Relaxed surfaces of MnS2 (Fd-3m)

Miller indices refer to the conventional cell with roughly a = 9.5 Å. A slab's termination, or an adsorbate's site, needn't be the most stable one. Unless it was free, the lattice is the bulk crystal's, which may come from another functional.

A (100) slab (12 Mn and 24 S atoms, net moment 36 μB), relaxed in r2SCAN+rVV10:
36
Lattice="6.7565 0 0 0 6.7565 0 0 0 26.3253" pbc="T T F"
S 5.067 1.496 6.967
S 5.067 5.261 6.967
S 1.689 1.584 7.24
S 1.689 5.173 7.24
Mn 3.434 0 7.375
Mn 6.701 0 7.375
Mn 1.689 1.7 9.587
S 0.058 3.378 9.615
S 3.32 3.378 9.615
Mn 1.689 5.056 9.587
S 0.079 0 9.661
S 3.3 0 9.661
S 1.689 1.766 11.921
S 1.689 4.99 11.921
S 5.067 1.757 12.019
Mn 3.384 3.378 11.963
Mn 6.75 3.378 11.963
S 5.067 5 12.019
S 3.446 3.378 14.306
S 6.689 3.378 14.306
S 3.456 0 14.404
S 6.679 0 14.404
Mn 5.067 1.695 14.362
Mn 5.067 5.061 14.362
Mn 3.39 0 16.739
Mn 6.745 0 16.739
S 1.689 1.611 16.664
S 5.067 1.631 16.71
S 1.689 5.146 16.664
S 5.067 5.125 16.71
Mn 1.689 1.745 18.95
Mn 1.689 5.012 18.95
S 0.106 0 19.085
S 3.273 0 19.085
S 0.193 3.378 19.358
S 3.185 3.378 19.358

A (110) slab (16 Mn and 32 S atoms, net moment 51.5 μB), relaxed in r2SCAN+rVV10:
48
Lattice="6.7565 0 0 0 9.5551 0 0 0 27.9363" pbc="T T F"
S 5.067 3.971 6.303
S 5.067 9.5 7.344
Mn 5.067 2.288 7.439
S 0.65 7.318 8.512
S 2.729 7.318 8.512
S 3.397 2.343 8.921
S 6.738 2.343 8.921
Mn 3.442 0.001 9.03
Mn 6.693 0.001 9.03
S 1.689 0.023 10.532
Mn 5.067 2.41 10.63
S 5.067 4.766 10.624
Mn 1.689 7.207 10.65
S 1.689 4.887 10.654
S 5.067 0.051 10.753
S 3.448 2.495 12.3
S 6.687 2.495 12.3
Mn 3.386 4.831 12.267
Mn 6.748 4.831 12.267
S 0.049 7.174 12.251
S 3.329 7.174 12.251
S 5.067 4.798 13.888
S 1.689 4.886 13.874
S 1.689 0.021 14.048
Mn 5.067 2.452 13.985
Mn 1.689 7.23 13.951
S 5.067 0.109 14.062
S 0.07 7.273 15.636
S 3.308 7.273 15.636
Mn 0.008 0.054 15.669
Mn 3.37 0.054 15.669
S 3.427 2.396 15.685
S 6.708 2.396 15.685
S 1.689 4.829 17.183
S 5.067 0.11 17.283
Mn 5.067 2.43 17.287
Mn 1.689 7.187 17.306
S 1.689 9.544 17.313
S 5.067 4.8 17.404
Mn 0.064 4.778 18.906
Mn 3.314 4.778 18.906
S 0.018 7.12 19.015
S 3.36 7.12 19.015
S 4.028 2.541 19.424
S 6.107 2.541 19.424
Mn 1.689 7.065 20.497
S 1.689 4.722 20.592
S 1.689 8.748 21.633

A (311) slab (16 Mn and 32 S atoms, net moment 48 μB), relaxed in r2SCAN+rVV10 with the first 19 atoms held:
48
Lattice="6.7565 0 0 -3.3782 11.2043 0 0 0 25.7733" pbc="T T F"
S 0.072 1.04 11.37
S 3.307 1.04 11.37
S -1.689 6.707 11.4
S 1.689 6.664 11.492
Mn 1.689 2.546 12.136
Mn 0 8.149 12.136
Mn 3.378 8.149 12.136
S -1.689 9.633 12.78
S 0.072 4.053 12.902
S 3.307 4.053 12.902
S 1.689 9.59 12.871
Mn 1.689 5.602 13.576
S 1.689 1.614 14.281
S 0.072 7.152 14.251
S 3.307 7.152 14.251
S 5.067 1.571 14.373
Mn 0 3.056 15.017
Mn 3.378 3.056 15.017
Mn 1.689 8.658 15.017
S -0.658 3.301 7.202
S 4.036 3.301 7.202
Mn 5.067 4.958 8.4
S -0.005 6.271 8.528
S 3.383 6.271 8.528
S 1.689 0.649 8.575
S 5.067 0.6 8.736
Mn -0.059 2.051 9.311
Mn 3.437 2.051 9.311
Mn -1.689 7.406 9.339
S 1.689 3.503 9.957
S -0.127 9.085 9.96
S 3.506 9.085 9.96
S 5.067 3.559 10.143
Mn -1.689 10.661 10.647
S 5.067 4.605 15.641
S 1.689 4.542 15.668
S 0.08 10.215 15.675
S 3.298 10.215 15.675
Mn 5.067 0.506 16.471
S 0.027 2.003 17.163
S 3.351 2.003 17.163
S 1.689 7.734 17.177
S -1.689 7.668 17.546
Mn 5.067 3.449 17.607
Mn -0.061 9.222 17.757
Mn 3.439 9.222 17.757
S 1.689 10.613 18.541
S -1.689 10.455 18.711

A (210) slab (20 Mn and 40 S atoms, net moment 60 μB), relaxed in r2SCAN+rVV10:
60
Lattice="9.5551 0 0 -4.7775 10.6829 0 0 0 25.8952" pbc="T T F"
S 0.335 6.956 7.383
S 0.202 3.275 8.13
S 1.777 8.271 8.06
S -2.459 8.607 8.137
Mn 7.459 3.276 8.344
Mn -0.39 8.684 8.691
S -2.335 5.388 9.212
S -4.592 10.646 9.208
S 4.69 0.037 9.277
Mn 0.069 5.351 9.296
S 2.312 5.342 9.443
Mn -2.243 10.372 9.409
Mn 0.091 2.068 10.205
S 2.412 1.897 10.251
S 7.248 2.101 10.303
Mn 2.319 7.393 10.348
S 4.653 7.457 10.3
S -0.031 7.391 10.478
S -0.049 4.186 11.279
Mn 7.17 4.245 11.312
S 2.433 9.545 11.317
Mn 4.759 9.565 11.299
S 4.821 4.275 11.407
S -2.447 9.569 11.457
S 0.074 1.018 12.277
Mn 2.402 1.024 12.433
S -2.449 6.314 12.438
Mn 4.776 6.389 12.408
S 4.736 1.087 12.518
S 2.429 6.492 12.463
S 2.429 3.123 13.432
S 4.736 8.528 13.377
Mn 4.776 3.225 13.487
S 7.106 3.3 13.457
Mn 2.402 8.591 13.462
S 0.074 8.596 13.618
S 7.109 0.046 14.438
S 4.821 5.339 14.488
Mn 4.759 0.049 14.596
S 2.433 0.069 14.578
Mn -2.385 5.37 14.583
S -0.049 5.429 14.616
S -0.031 2.224 15.417
Mn 2.319 2.222 15.548
S 4.653 2.157 15.595
S -2.307 7.513 15.592
S 2.412 7.718 15.644
Mn 0.091 7.547 15.691
S 2.312 4.273 16.452
Mn 2.534 9.925 16.486
Mn 0.069 4.263 16.599
S 4.69 9.577 16.618
S 7.22 4.226 16.683
S 0.186 9.651 16.687
Mn -0.39 0.93 17.204
Mn -2.096 6.338 17.551
S 7.096 1.008 17.758
S 1.777 1.344 17.835
S 0.202 6.34 17.766
S 0.335 2.659 18.512
